Relaxed structures: amorphous Fe35Co34Nb17Si14

A learned potential made each cell by melting and quenching, and DFT then relaxed it at 0 K.

A cell of the glass, with its volume free (Co33Fe34Nb17Si14), relaxed in r2SCAN:
98
Lattice="10.7117 0 0 0 10.7117 0 0 0 10.7117" pbc="T T T"
Si 1.289 3.577 0.009
Nb 1.685 7.841 0.064
Fe 7.435 7.861 0.138
Si 8.215 1.851 0.186
Co 4.572 7.589 0.303
Si 9.866 9.105 0.577
Co 1.453 10.324 0.702
Fe 0.121 5.504 0.875
Fe 8.039 5.536 0.862
Co 2.735 5.707 0.988
Co 5.805 9.615 1.116
Fe 5.394 2.523 1.415
Fe 10.055 3.108 1.381
Co 1.496 1.862 1.516
Si 3.289 3.486 1.582
Fe 5.404 4.997 1.568
Fe 7.71 3.352 1.846
Fe 3.997 0.504 1.853
Nb 9.815 0.675 2.037
Fe 6.965 0.845 2.057
Fe 9.226 7.273 2.13
Co 6.17 7.509 2.177
Co 8.012 9.344 2.173
Nb 3.111 8.684 2.424
Fe 1.249 4.152 2.53
Co 0.21 9.072 2.572
Si 9.486 4.886 2.863
Co 3.99 6.25 2.995
Co 1.65 0.129 3.07
Nb 1.022 6.718 3.07
Co 5.771 9.747 3.427
Fe 2.918 2.182 3.576
Fe 4.709 3.902 3.58
Nb 6.937 5.549 3.586
Si 5.145 1.367 3.708
Fe 0.583 2.195 3.873
Co 9.038 2.394 3.866
Fe 6.819 2.842 3.942
Fe 7.593 8.198 4.248
Co 2.553 4.857 4.413
Fe 3.71 10.309 4.378
Co 5.221 7.781 4.5
Co 10.279 0.047 4.595
Nb 7.679 0.282 4.589
Si 10.05 8.412 4.609
Co 0.164 4.409 4.709
Co 9.257 6.299 4.692
Co 1.504 9.111 4.765
Si 2.919 7.388 4.955
Si 4.723 5.621 5.295
Si 1.732 0.731 5.426
Fe 8.567 4.147 5.363
Co 0.816 6.657 5.55
Fe 6.244 3.992 5.809
Nb 3.985 2.972 5.886
Co 1.553 3.093 6.032
Fe 5.143 0.621 6.051
Co 8.556 9.414 6.142
Co 7.455 2.067 6.28
Nb 7.295 6.568 6.39
Fe 5.894 9.027 6.45
Nb 10.039 1.997 6.576
Fe 3.087 9.584 6.586
Fe 2.473 5.346 6.778
Co 4.222 7.245 6.85
Co 0.471 10.146 6.921
Fe 9.731 7.648 6.998
Nb 10.293 5.104 7.166
Co 6.917 0.064 7.644
Fe 2.492 1.33 7.563
Fe 7.78 3.943 7.692
Nb 1.493 7.682 7.741
Nb 5.276 4.979 7.898
Si 9.208 10.635 8.021
Fe 4.396 0.011 8.296
Nb 5.401 2.301 8.307
Co 0.873 3.141 8.427
Si 3.057 3.638 8.359
Fe 8.023 8.555 8.428
Fe 5.866 7.397 8.583
Co 8.057 1.838 8.67
Fe 3.751 8.49 8.773
Fe 7.801 5.944 8.907
Si 1.944 10.143 8.944
Co 3.523 6.24 9.228
Co 10.544 9.24 9.166
Fe 1.345 5.465 9.301
Fe 6.009 9.496 9.523
Nb 9.517 3.906 9.645
Nb 9.874 6.896 9.724
Nb 10.705 1.221 9.817
Nb 3.099 1.627 10.174
Co 6.812 3.693 10.155
Co 4.25 4.119 10.287
Si 5.937 5.859 10.302
Co 8.232 10.367 10.258
Co 5.884 0.973 10.413
Fe 3.731 9.847 10.663

A cell of the glass, with its volume free (Co35Fe36Nb17Si14), relaxed in r2SCAN:
102
Lattice="10.8466 0 0 0 10.8466 0 0 0 10.8466" pbc="T T T"
Nb 10.401 2.835 0.089
Co 9.657 0.099 0.267
Fe 7.395 6.932 0.412
Co 8.325 4.559 0.47
Co 1.349 5.197 0.546
Co 7.15 9.708 0.583
Si 5.055 0.083 0.84
Fe 3.739 4.165 0.773
Co 5.218 8.386 0.797
Fe 2.898 7.172 0.996
Si 1.22 0.807 1.155
Co 5.954 3.338 1.396
Si 5.083 6.114 1.387
Co 9.358 8.469 1.403
Si 0.715 7.337 1.935
Fe 8.221 2.594 1.996
Nb 2.866 9.642 2.046
Nb 1.574 3.287 2.182
Co 10.017 4.205 2.233
Fe 9.328 6.375 2.307
Co 6.483 1.037 2.354
Fe 10.23 1.521 2.547
Fe 0.152 9.929 2.457
Fe 7.049 7.927 2.558
Nb 7.153 5.174 2.72
Fe 2.895 5.67 2.706
Nb 8.419 10.355 2.692
Nb 3.958 1.661 2.775
Co 5.478 9.808 2.81
Co 4.502 4.176 3.157
Co 4.413 7.622 3.157
Co 0.801 5.54 3.647
Co 1.596 1.028 3.676
Fe 6.382 2.843 3.778
Fe 2.167 7.661 3.85
Si 8.619 3.452 4.095
Nb 10.156 8.094 4.149
Co 10.817 3.052 4.227
Fe 8.248 1.264 4.415
Fe 2.422 3.436 4.497
Si 1.336 9.762 4.5
Fe 3.639 9.851 4.464
Fe 9.605 5.415 4.641
Co 5.431 6.058 4.596
Co 7.833 7.01 4.585
Si 5.993 8.54 4.717
Fe 10.245 0.174 4.763
Nb 5.76 0.425 4.839
Fe 8.126 9.359 5.156
Fe 2.955 5.648 5.277
Co 7.307 4.806 5.384
Co 3.279 1.349 5.585
Nb 4.799 3.449 5.581
Fe 4.101 7.692 5.803
Si 1.09 2.151 5.957
Co 7.06 2.496 6.045
Co 0.693 4.5 6.102
Si 0.469 6.705 6.066
Co 1.959 8.399 6.287
Co 10.453 9.241 6.39
Nb 9.35 3.206 6.667
Fe 1.587 10.803 6.672
Si 3.904 10.159 6.802
Nb 7.998 0.339 6.905
Fe 9.112 6.008 6.889
Nb 6.528 6.918 6.925
Co 6.152 9.437 7.023
Co 10.389 0.93 7.07
Co 5.292 1.18 7.085
Fe 2.65 3.665 7.094
Fe 4.602 5.442 7.52
Fe 2.417 6.389 7.541
Fe 6.931 4.415 7.585
Fe 8.461 8.507 7.563
Fe 4.192 8.073 8.137
Fe 2.987 1.444 8.211
Si 4.84 3.123 8.216
Fe 0.635 2.736 8.331
Fe 10.828 7.719 8.383
Co 6.958 2.115 8.547
Co 2.204 9.541 8.521
Nb 0.236 5.15 8.594
Co 10.16 9.989 8.616
Si 9.269 1.479 9.004
Co 8.815 3.893 9.11
Fe 8.304 6.259 9.083
Nb 5.233 10.631 9.111
Co 7.738 10.38 9.21
Fe 2.968 4.454 9.345
Co 6.513 8.173 9.318
Fe 0.818 0.69 9.498
Si 1.927 6.876 9.75
Co 4.504 6.598 9.905
Nb 6.11 4.574 10.034
Fe 8.944 8.525 10.012
Co 4.618 2.233 10.336
Si 3.457 8.862 10.329
Fe 3.001 0.335 10.565
Co 2.181 2.583 10.559
Nb 7.26 1.579 10.826
Fe 10.125 6.345 10.808
Nb 0.788 9.135 10.776

A cell of the glass, with its volume free (Co33Fe34Nb17Si14), relaxed in r2SCAN:
98
Lattice="10.6967 0 0 0 10.6967 0 0 0 10.6967" pbc="T T T"
Fe 5.627 4.253 0.297
Fe 4.31 8.579 0.323
Nb 8.491 10.108 0.633
Nb 2.132 10.352 0.559
Co 6.108 0.086 0.732
Co 3.495 6.154 0.662
Fe 2.689 3.968 0.859
Fe 1.079 5.89 0.878
Si 5.845 6.581 0.941
Fe 0.002 8.458 1.024
Nb 8.457 7.219 1.215
Co 1.526 1.937 1.313
Nb 4.282 1.833 1.447
Si 7.112 2.167 1.424
Co 9.449 2.394 1.505
Co 9.641 5 1.565
Fe 10.539 0.225 1.768
Co 2.243 8.15 1.807
Fe 7.358 4.646 1.916
Fe 6.38 8.818 1.939
Si 0.636 3.743 2.186
Fe 4.295 9.946 2.391
Co 4.435 7.459 2.575
Nb 4.737 4.801 2.671
Si 2.412 5.984 2.84
Fe 0.203 6.952 2.833
Co 2.334 0.314 2.937
Co 6.782 6.783 3.087
Fe 6.429 0.307 3.26
Co 5.883 2.699 3.283
Co 2.799 3.136 3.343
Fe 0.536 9.404 3.355
Fe 8.77 0.764 3.46
Nb 8.568 8.814 3.625
Si 8.86 6.041 3.66
Nb 8.812 3.385 3.847
Nb 0.516 1.794 3.95
Fe 0.651 4.86 4.201
Nb 3.075 8.471 4.33
Co 5.836 8.897 4.384
Co 6.828 4.721 4.519
Si 5.182 6.522 4.594
Nb 4.032 1.023 4.66
Fe 3.056 5.649 5.049
Fe 4.638 3.738 5.119
Nb 0.562 7.57 5.243
Fe 1.723 10.407 5.203
Co 6.638 1.9 5.349
Si 10.052 10.138 5.42
Co 7.715 10.325 5.478
Fe 7.379 6.969 5.585
Co 2.301 3.109 5.745
Co 9.031 1.634 5.835
Co 9.477 5.66 5.839
Si 10.51 3.49 6.033
Fe 0.566 1.272 6.543
Fe 4.928 7.789 6.456
Fe 1.208 5.363 6.592
Si 3.465 9.602 6.601
Fe 5.553 0.146 6.741
Nb 7.874 3.912 6.749
Fe 5.501 5.345 6.653
Co 9.119 8.213 6.667
Co 2.834 0.98 7.162
Si 7.007 9.026 7.216
Si 3.315 4.817 7.319
Co 2.677 7.34 7.303
Fe 0.967 9.366 7.258
Nb 4.701 2.525 7.43
Fe 7.27 1.749 7.798
Fe 0.203 7.136 7.941
Si 8.768 6.115 8.02
Fe 6.689 6.882 7.963
Nb 9.193 10.557 7.984
Fe 1.645 3.086 8.103
Fe 9.787 2.352 8.207
Co 10.359 4.586 8.167
Fe 4.874 8.89 8.487
Co 6.265 4.271 8.618
Si 1.093 0.667 8.701
Co 2.772 9.811 8.881
Co 6.771 10.433 9.053
Co 1.878 5.373 9.155
Nb 4.604 6.401 9.166
Fe 8.816 8.186 9.288
Fe 3.813 3.854 9.529
Co 0.102 9.505 9.702
Si 4.531 0.185 9.809
Co 2.847 1.759 9.823
Co 5.706 2.164 9.891
Nb 1.932 7.737 9.873
Fe 8.04 1.431 10.044
Nb 8.425 3.815 10.015
Co 7.357 5.999 10.031
Fe 10.08 6.129 10.051
Co 6.56 8.369 10.179
Co 10.397 1.318 10.299
Co 0.422 3.671 10.446

A cell of the glass, with its volume free (Co35Fe36Nb17Si14), relaxed in r2SCAN:
102
Lattice="10.8392 0 0 0 10.8392 0 0 0 10.8392" pbc="T T T"
Nb 3.569 4.363 0.007
Fe 10.775 7.218 0.172
Fe 1.738 2.198 0.371
Si 2.485 7.075 0.45
Fe 4.043 1.541 0.743
Si 5.938 10.777 0.704
Si 8.665 2.058 0.798
Co 1.061 4.709 0.867
Co 10.751 0.663 1.182
Fe 6.795 5.074 1.198
Nb 5.001 6.855 1.163
Fe 1.493 9.139 1.248
Co 6.903 8.613 1.272
Fe 3.899 9.687 1.287
Fe 8.173 10.728 1.447
Nb 6.312 2.546 1.616
Nb 9.33 4.548 1.806
Co 8.802 7.142 1.926
Fe 9.967 9.188 1.979
Fe 2.846 3.224 2.281
Co 2.877 5.706 2.319
Si 0.378 2.624 2.407
Nb 2.153 0.52 2.517
Si 5.045 4.573 2.726
Nb 0.478 6.865 2.659
Co 5.448 0.115 2.796
Fe 3.007 8.085 2.893
Co 8.99 2.073 2.963
Si 5.361 8.673 3.277
Co 0.998 4.62 3.502
Fe 7.666 9.428 3.478
Nb 7.075 6.45 3.57
Si 7.151 1.178 3.792
Fe 4.568 2.16 3.84
Fe 7.362 3.681 3.787
Co 1.058 9.106 3.825
Nb 9.923 0.063 3.993
Co 9.282 5.536 3.98
Fe 4.548 6.547 4.088
Co 3.557 10.123 4.139
Co 9.426 8.054 4.193
Co 3.336 4.478 4.262
Fe 1.991 2.451 4.496
Co 2.23 6.74 4.712
Nb 10.258 3.2 4.954
Co 1.27 0.332 5.13
Co 5.614 4.68 5.173
Fe -0.001 6.255 5.423
Fe 6.893 8.169 5.438
Nb 5.726 10.62 5.453
Co 4.564 8.283 5.566
Fe 8.34 1.772 5.757
Fe 6.083 2.472 5.818
Si 1.659 4.603 5.811
Fe 3.366 0.89 6.017
Fe 2.467 9.071 5.999
Fe 8.481 9.807 5.966
Nb 8.084 4.58 6.095
Fe 3.715 3.233 6.228
Nb 0.049 8.783 6.249
Fe 8.784 7.001 6.314
Co 3.798 5.829 6.352
Fe 10.228 0.742 6.678
Fe 1.246 2.467 6.945
Nb 6.1 6.511 7.248
Co 1.697 6.748 7.212
Fe 10.786 4.932 7.501
Si 1.494 10.829 7.491
Co 5.241 1.394 7.65
Si 3.865 7.899 7.661
Co 5.879 9.337 7.704
Nb 7.615 0.43 7.825
Co 4.991 4.154 7.897
Co 3.701 10.208 7.853
Co 7.076 3.097 8.003
Fe 2.657 4.609 8.003
Si 8.014 8.436 8.115
Nb 9.507 2.763 8.254
Co 9.956 9.766 8.311
Co 8.235 5.519 8.411
Fe 10.089 7.139 8.56
Nb 3.128 1.992 8.787
Nb 1.708 8.544 9.009
Co 0.533 0.997 9.306
Fe 1.111 3.535 9.271
Co 3.912 6.448 9.36
Fe 1.399 5.909 9.521
Co 4.845 0.289 9.678
Si 5.995 5.264 9.733
Co 6.446 7.546 9.699
Co 5.332 2.935 9.884
Si 10.086 4.996 9.946
Fe 4.425 8.839 9.912
Co 7.025 9.858 9.853
Co 9.168 0.497 10.01
Fe 7.039 1.488 10.017
Fe 7.905 3.832 10.244
Fe 2.39 10.765 10.4
Co 8.796 8.636 10.536
Si 10.779 9.75 10.505
Fe 8.263 6.354 10.643
Co 10.384 2.846 10.72
